Relaxed structures from a DFT study of As on S's site in free-standing monolayer 2H-MoS2

They can include metastable forms and reference structures, such as a clean host or a free molecule. Learned potentials proposed many of the starting structures, and made any amorphous part.

A slab (AsMo36S71, charge -2, net moment 1 μB), relaxed in r2SCAN+rVV10:
108
Lattice="19.0338 0 0 -9.5169 16.4837 0 0 0 19" pbc="T T F"
S 3.178 1.822 7.842
S 6.345 1.829 7.844
S 9.517 1.829 7.843
S 12.69 1.829 7.841
S 15.859 1.823 7.839
S -1.578 4.588 7.84
S 1.58 4.588 7.842
S 4.756 4.576 7.843
S 7.931 4.577 7.843
S 11.103 4.577 7.842
S 14.28 4.576 7.84
S -3.171 7.329 7.84
S 0.001 7.328 7.843
S 3.172 7.329 7.841
S 6.343 7.326 7.843
S 9.517 7.325 7.843
S 12.692 7.326 7.842
S -4.757 10.073 7.843
S -1.584 10.075 7.842
S 1.585 10.075 7.842
S 4.758 10.073 7.842
S 7.932 10.076 7.843
S 11.104 10.076 7.843
S -6.34 12.822 7.843
S -3.171 12.821 7.844
S 0 12.82 7.843
S 3.173 12.821 7.842
S 6.343 12.822 7.841
S 9.519 12.824 7.841
S -7.919 15.571 7.845
S -4.755 15.566 7.845
S -1.584 15.567 7.844
S 1.585 15.567 7.842
S 4.758 15.565 7.841
S 7.923 15.571 7.842
S 0.001 1.832 7.87
Mo 3.182 -0.001 9.403
Mo 9.518 -0.001 9.396
Mo 4.759 2.744 9.395
Mo 7.931 2.746 9.397
Mo 11.104 2.745 9.395
Mo 14.277 2.743 9.391
Mo 1.595 2.752 9.397
Mo 17.44 2.753 9.396
Mo -3.168 5.498 9.391
Mo 0 5.503 9.399
Mo 3.17 5.499 9.393
Mo 6.344 5.493 9.395
Mo 9.517 5.493 9.395
Mo 12.691 5.492 9.393
Mo -4.756 8.242 9.395
Mo -1.586 8.244 9.395
Mo 1.587 8.245 9.395
Mo 4.757 8.242 9.395
Mo 7.931 8.242 9.395
Mo 11.104 8.242 9.395
Mo -6.342 10.99 9.396
Mo -3.171 10.989 9.396
Mo 0.001 10.99 9.396
Mo 3.172 10.99 9.395
Mo 6.344 10.991 9.395
Mo 9.518 10.993 9.394
Mo -7.927 13.737 9.394
Mo -4.755 13.736 9.398
Mo -1.584 13.736 9.397
Mo 1.586 13.736 9.395
Mo 4.757 13.736 9.395
Mo 7.93 13.737 9.392
Mo -9.515 16.479 9.398
Mo -3.17 16.48 9.398
Mo 3.172 16.48 9.395
Mo 6.338 16.482 9.398
S 6.343 1.831 10.95
S 9.518 1.83 10.949
S 12.693 1.83 10.947
S 4.754 4.577 10.946
S 7.931 4.578 10.948
S 11.105 4.578 10.947
S 14.281 4.575 10.943
S -3.171 7.326 10.948
S 3.172 7.327 10.949
S 6.343 7.326 10.947
S 9.518 7.325 10.947
S 12.692 7.325 10.946
S -4.757 10.072 10.949
S -1.584 10.075 10.949
S 1.586 10.075 10.949
S 4.759 10.073 10.948
S 7.932 10.076 10.947
S 11.103 10.075 10.947
S -6.343 12.823 10.95
S 0.002 12.819 10.949
S 3.173 12.821 10.948
S 6.345 12.824 10.947
S 9.518 12.825 10.946
S 1.586 15.567 10.949
S 3.17 1.832 10.955
S 15.864 1.831 10.951
S -1.582 4.578 10.951
S 1.583 4.578 10.951
S 0.001 7.331 10.95
S -3.171 12.82 10.95
S -7.93 15.573 10.951
S -4.752 15.564 10.954
S -1.582 15.567 10.951
S 4.755 15.564 10.95
S 7.933 15.573 10.95
As 0 1.833 11.161

A slab (AsMo36S71, charge +1, net moment 2 μB), relaxed in HSE06:
108
Lattice="18.902 0 0 -9.451 16.3696 0 0 0 19" pbc="T T F"
S 0 1.819 7.784
S 3.157 1.825 7.808
S 6.308 1.819 7.825
S 9.451 1.82 7.831
S 12.595 1.819 7.825
S 15.745 1.825 7.807
S -1.583 4.55 7.807
S 1.584 4.55 7.808
S 7.878 4.549 7.828
S 11.025 4.549 7.828
S 4.731 4.55 7.827
S 14.171 4.55 7.827
S -3.153 7.281 7.824
S 0 7.276 7.826
S 3.154 7.281 7.825
S 6.303 7.276 7.828
S 9.451 7.275 7.831
S 12.599 7.276 7.828
S -4.726 10.003 7.831
S -1.575 10.004 7.827
S 1.576 10.004 7.827
S 4.727 10.003 7.831
S 7.877 10.001 7.828
S 11.026 10.001 7.828
S -6.297 12.726 7.824
S -3.15 12.731 7.827
S 0 12.732 7.831
S 3.151 12.731 7.827
S 6.298 12.726 7.825
S 9.451 12.726 7.827
S -7.878 15.451 7.807
S -4.724 15.46 7.826
S -1.574 15.46 7.827
S 1.575 15.46 7.827
S 4.725 15.46 7.827
S 7.878 15.451 7.807
Mo 0.001 0.029 9.342
Mo -1.55 2.714 9.342
Mo 1.549 2.713 9.342
Mo 3.138 0.008 9.361
Mo 6.303 0.002 9.375
Mo 9.451 -0.001 9.377
Mo 12.6 0.002 9.375
Mo 15.765 0.007 9.361
Mo 4.727 2.726 9.369
Mo 7.875 2.731 9.378
Mo 11.028 2.731 9.378
Mo 14.175 2.726 9.369
Mo 0.001 5.441 9.361
Mo -3.149 5.459 9.369
Mo 3.15 5.459 9.369
Mo 6.304 5.458 9.377
Mo 9.451 5.456 9.379
Mo 12.599 5.458 9.376
Mo -1.578 8.185 9.375
Mo 1.578 8.185 9.375
Mo 4.727 8.182 9.378
Mo 7.876 8.185 9.379
Mo 11.027 8.185 9.379
Mo 14.176 8.182 9.378
Mo -3.149 10.914 9.377
Mo 0 10.91 9.377
Mo 3.15 10.913 9.377
Mo 6.304 10.913 9.378
Mo 9.451 10.91 9.376
Mo 12.599 10.913 9.378
Mo -7.873 13.641 9.369
Mo -4.726 13.639 9.375
Mo -1.577 13.643 9.377
Mo 1.578 13.643 9.377
Mo 4.727 13.639 9.375
Mo 7.874 13.641 9.369
S 3.135 1.82 10.908
S 6.299 1.818 10.925
S 9.451 1.82 10.926
S 12.604 1.818 10.925
S 15.768 1.82 10.908
S -1.567 4.533 10.907
S 1.568 4.533 10.908
S 4.725 4.546 10.92
S 7.876 4.548 10.928
S 11.027 4.548 10.928
S 14.178 4.547 10.92
S -3.149 7.274 10.925
S 0 7.263 10.915
S 3.149 7.274 10.925
S 6.302 7.274 10.928
S 9.451 7.275 10.927
S 12.601 7.275 10.928
S -4.726 10.003 10.925
S -1.574 10.002 10.926
S 1.575 10.002 10.926
S 4.727 10.003 10.926
S 7.877 10.004 10.928
S 11.026 10.003 10.928
S -6.301 12.734 10.925
S -3.151 12.733 10.926
S 0 12.732 10.924
S 3.152 12.733 10.926
S 6.302 12.734 10.925
S 9.451 12.733 10.92
S -7.884 15.474 10.908
S -4.736 15.466 10.915
S -1.577 15.461 10.926
S 1.577 15.461 10.926
S 4.737 15.466 10.915
S 7.885 15.474 10.908
As 0.001 1.819 11.216

A slab (AsMo36S71, charge +1, net moment 2 μB), relaxed in rev-vdW-DF2:
108
Lattice="19.0201 0 0 -9.5101 16.4719 0 0 0 19" pbc="T T F"
S 0 1.83 7.798
S 3.176 1.831 7.793
S 6.345 1.828 7.803
S 9.51 1.829 7.806
S 12.676 1.828 7.803
S 15.844 1.831 7.793
S -1.589 4.58 7.793
S 1.589 4.58 7.793
S 4.758 4.577 7.803
S 7.926 4.575 7.803
S 11.094 4.575 7.803
S 14.262 4.577 7.803
S -3.171 7.326 7.803
S 0 7.322 7.805
S 3.171 7.326 7.803
S 6.341 7.322 7.803
S 9.51 7.321 7.804
S 12.68 7.322 7.803
S -4.754 10.067 7.806
S -1.585 10.067 7.805
S 1.585 10.067 7.805
S 4.754 10.067 7.806
S 7.924 10.065 7.803
S 11.096 10.065 7.803
S -6.336 12.808 7.803
S -3.169 12.811 7.805
S 0 12.811 7.808
S 3.169 12.811 7.805
S 6.336 12.808 7.803
S 9.51 12.808 7.803
S -7.923 15.551 7.793
S -4.754 15.556 7.805
S -1.584 15.556 7.805
S 1.585 15.556 7.805
S 4.754 15.556 7.805
S 7.923 15.551 7.793
Mo 0 0.01 9.356
Mo 3.166 0.003 9.367
Mo 6.342 0.001 9.374
Mo 9.51 -0.001 9.375
Mo 12.678 0.001 9.374
Mo 15.855 0.003 9.367
Mo -1.576 2.741 9.356
Mo 1.575 2.739 9.357
Mo 4.757 2.744 9.369
Mo 7.925 2.746 9.374
Mo 11.095 2.746 9.374
Mo 14.263 2.744 9.369
Mo -3.17 5.493 9.369
Mo 0 5.485 9.367
Mo 3.17 5.493 9.369
Mo 6.343 5.492 9.371
Mo 9.51 5.49 9.373
Mo 12.677 5.493 9.371
Mo -4.756 8.236 9.374
Mo -1.587 8.237 9.374
Mo 1.587 8.237 9.374
Mo 4.756 8.236 9.374
Mo 7.925 8.236 9.373
Mo 11.096 8.236 9.373
Mo -6.341 10.981 9.374
Mo -3.169 10.982 9.375
Mo 0 10.98 9.376
Mo 3.169 10.982 9.375
Mo 6.341 10.981 9.374
Mo 9.51 10.978 9.371
Mo -7.923 13.725 9.369
Mo -4.754 13.724 9.374
Mo -1.586 13.727 9.376
Mo 1.586 13.727 9.376
Mo 4.755 13.725 9.374
Mo 7.923 13.725 9.369
S 3.162 1.831 10.934
S 6.34 1.83 10.943
S 9.51 1.831 10.943
S 12.68 1.83 10.943
S 15.859 1.831 10.934
S -1.582 4.568 10.934
S 1.582 4.568 10.934
S 4.756 4.576 10.938
S 7.925 4.577 10.943
S 11.095 4.577 10.943
S 14.264 4.576 10.938
S -3.17 7.321 10.943
S 0 7.314 10.939
S 3.17 7.321 10.943
S 6.341 7.32 10.943
S 9.51 7.321 10.941
S 12.679 7.321 10.943
S -4.755 10.066 10.943
S -1.585 10.066 10.945
S 1.585 10.066 10.945
S 4.756 10.066 10.943
S 7.926 10.066 10.943
S 11.094 10.066 10.943
S -6.34 12.812 10.943
S -3.17 12.812 10.945
S 0 12.811 10.944
S 3.17 12.812 10.945
S 6.34 12.812 10.943
S 9.51 12.811 10.938
S -7.93 15.563 10.934
S -4.761 15.56 10.939
S -1.586 15.557 10.945
S 1.586 15.557 10.945
S 4.761 15.56 10.939
S 7.93 15.564 10.934
As 0.001 1.831 11.207

A slab (AsMo36S71, net moment 1 μB), relaxed in rev-vdW-DF2:
108
Lattice="19.0201 0 0 -9.5101 16.4719 0 0 0 19" pbc="T T F"
S 0.008 1.832 7.83
S 3.176 1.825 7.821
S 6.343 1.829 7.821
S 9.51 1.829 7.82
S 12.673 1.828 7.814
S 15.837 1.828 7.799
S -1.58 4.574 7.817
S 1.586 4.587 7.814
S 4.76 4.578 7.817
S 7.927 4.575 7.819
S 11.095 4.576 7.819
S 14.267 4.577 7.821
S -3.168 7.323 7.822
S 0 7.323 7.822
S 3.171 7.326 7.818
S 6.341 7.323 7.818
S 9.513 7.322 7.821
S 12.683 7.321 7.823
S -4.754 10.067 7.826
S -1.587 10.065 7.824
S 1.582 10.068 7.819
S 4.754 10.067 7.818
S 7.926 10.065 7.818
S 11.097 10.068 7.823
S -6.338 12.813 7.824
S -3.172 12.812 7.826
S -0.003 12.811 7.822
S 3.165 12.809 7.815
S 6.334 12.806 7.813
S 9.513 12.811 7.82
S 7.915 15.544 7.798
S -7.925 15.563 7.822
S -4.754 15.556 7.824
S -1.586 15.554 7.822
S 1.58 15.555 7.817
S 4.751 15.555 7.816
Mo 3.18 0.006 9.392
Mo 6.342 -0.001 9.391
Mo 9.509 -0.002 9.388
Mo 12.675 -0.001 9.384
Mo 15.857 0.001 9.376
Mo 18.987 0 9.373
Mo 4.759 2.749 9.386
Mo 7.927 2.745 9.388
Mo 11.096 2.745 9.387
Mo 14.263 2.739 9.38
Mo 17.427 2.722 9.366
Mo 1.587 2.757 9.393
Mo -3.165 5.491 9.387
Mo 0.013 5.493 9.388
Mo 3.175 5.494 9.383
Mo 6.343 5.493 9.386
Mo 9.511 5.491 9.388
Mo 12.68 5.489 9.388
Mo -4.753 8.236 9.393
Mo -1.585 8.235 9.392
Mo 1.586 8.241 9.388
Mo 4.756 8.238 9.386
Mo 7.926 8.236 9.387
Mo 11.097 8.237 9.391
Mo -6.339 10.983 9.393
Mo -3.169 10.982 9.393
Mo -0.001 10.982 9.391
Mo 3.168 10.981 9.386
Mo 6.34 10.981 9.385
Mo 9.508 10.981 9.388
Mo -7.924 13.728 9.389
Mo -4.757 13.727 9.394
Mo -1.585 13.726 9.392
Mo 1.585 13.727 9.387
Mo 4.75 13.722 9.383
Mo 7.919 13.726 9.379
S 15.854 1.821 10.95
S -1.573 4.554 10.942
S -7.941 15.574 10.944
S 4.758 15.558 10.945
S 3.172 1.836 10.959
S 6.341 1.832 10.956
S 9.511 1.83 10.956
S 12.68 1.826 10.953
S 1.591 4.583 10.961
S 4.759 4.579 10.953
S 7.926 4.576 10.955
S 11.096 4.575 10.957
S 14.269 4.57 10.951
S -3.167 7.317 10.961
S 0.004 7.321 10.957
S 3.171 7.322 10.954
S 6.34 7.323 10.955
S 9.511 7.321 10.956
S 12.681 7.318 10.958
S -4.754 10.066 10.961
S -1.584 10.066 10.96
S 1.585 10.068 10.958
S 4.755 10.067 10.954
S 7.923 10.066 10.956
S 11.093 10.068 10.958
S -6.343 12.814 10.962
S -3.17 12.813 10.961
S 0.002 12.812 10.958
S 3.169 12.811 10.955
S 6.336 12.812 10.951
S 9.507 12.815 10.952
S -4.753 15.559 10.961
S -1.584 15.556 10.959
S 1.585 15.556 10.955
S 7.916 15.558 10.954
As 0.019 1.836 11.202

A slab (AsMo36S71, charge -1), relaxed in rev-vdW-DF2:
108
Lattice="19.0201 0 0 -9.5101 16.4719 0 0 0 19" pbc="T T F"
S 3.176 1.82 7.827
S 6.342 1.826 7.829
S 9.509 1.827 7.828
S 12.677 1.826 7.824
S 15.844 1.82 7.822
S -1.579 4.587 7.822
S 1.579 4.586 7.825
S 4.752 4.574 7.827
S 7.923 4.573 7.829
S 11.094 4.574 7.827
S 14.267 4.575 7.823
S -3.168 7.326 7.825
S 0 7.327 7.826
S 3.168 7.325 7.826
S 6.338 7.321 7.829
S 9.51 7.321 7.829
S 12.681 7.322 7.827
S -4.753 10.068 7.828
S -1.584 10.07 7.828
S 1.584 10.07 7.827
S 4.753 10.067 7.827
S 7.924 10.068 7.828
S 11.096 10.068 7.829
S -6.335 12.812 7.828
S -3.167 12.812 7.83
S -0.001 12.812 7.829
S 3.166 12.811 7.827
S 6.336 12.811 7.825
S 9.511 12.815 7.826
S -7.912 15.558 7.827
S -4.75 15.554 7.83
S -1.584 15.554 7.83
S 1.582 15.554 7.827
S 4.75 15.554 7.825
S 7.915 15.558 7.823
S 0 1.831 7.85
Mo 4.757 2.742 9.393
Mo 7.925 2.742 9.397
Mo 11.094 2.742 9.394
Mo 14.262 2.742 9.387
Mo 1.593 2.751 9.391
Mo 17.426 2.752 9.388
Mo -3.169 5.496 9.388
Mo -0.001 5.502 9.396
Mo 3.167 5.495 9.391
Mo 6.338 5.49 9.395
Mo 9.51 5.489 9.395
Mo 12.681 5.49 9.392
Mo -4.753 8.238 9.394
Mo -1.584 8.242 9.394
Mo 1.583 8.242 9.394
Mo 4.753 8.238 9.395
Mo 7.924 8.237 9.395
Mo 11.096 8.237 9.395
Mo -6.337 10.982 9.396
Mo -3.168 10.983 9.397
Mo 0 10.984 9.397
Mo 3.168 10.983 9.395
Mo 6.337 10.983 9.394
Mo 9.51 10.984 9.394
Mo -7.92 13.727 9.391
Mo -4.75 13.725 9.398
Mo -1.583 13.725 9.398
Mo 1.583 13.725 9.396
Mo 4.75 13.725 9.393
Mo 7.921 13.727 9.389
Mo -6.33 16.467 9.4
Mo -3.166 16.468 9.398
Mo 0 16.469 9.397
Mo 3.166 16.468 9.393
Mo 6.331 16.467 9.394
Mo 9.51 16.464 9.391
S 3.165 1.829 10.964
S 6.338 1.828 10.964
S 9.511 1.828 10.963
S 12.682 1.828 10.959
S 15.853 1.829 10.958
S -1.582 4.574 10.959
S 1.58 4.574 10.961
S 4.749 4.574 10.958
S 7.923 4.575 10.962
S 11.097 4.574 10.96
S 14.27 4.572 10.954
S -3.168 7.32 10.96
S 0 7.327 10.963
S 3.167 7.321 10.961
S 6.338 7.321 10.961
S 9.51 7.321 10.961
S 12.682 7.32 10.96
S -4.754 10.066 10.963
S -1.584 10.068 10.964
S 1.585 10.069 10.964
S 4.754 10.068 10.962
S 7.924 10.069 10.961
S 11.095 10.068 10.961
S -6.339 12.814 10.963
S -3.168 12.81 10.966
S 0.001 12.811 10.966
S 3.169 12.811 10.963
S 6.339 12.815 10.96
S 9.509 12.818 10.957
S -7.926 15.562 10.962
S -4.75 15.554 10.968
S -1.583 15.555 10.966
S 1.585 15.555 10.964
S 4.75 15.554 10.961
S 7.925 15.563 10.96
As -0.002 1.832 11.178
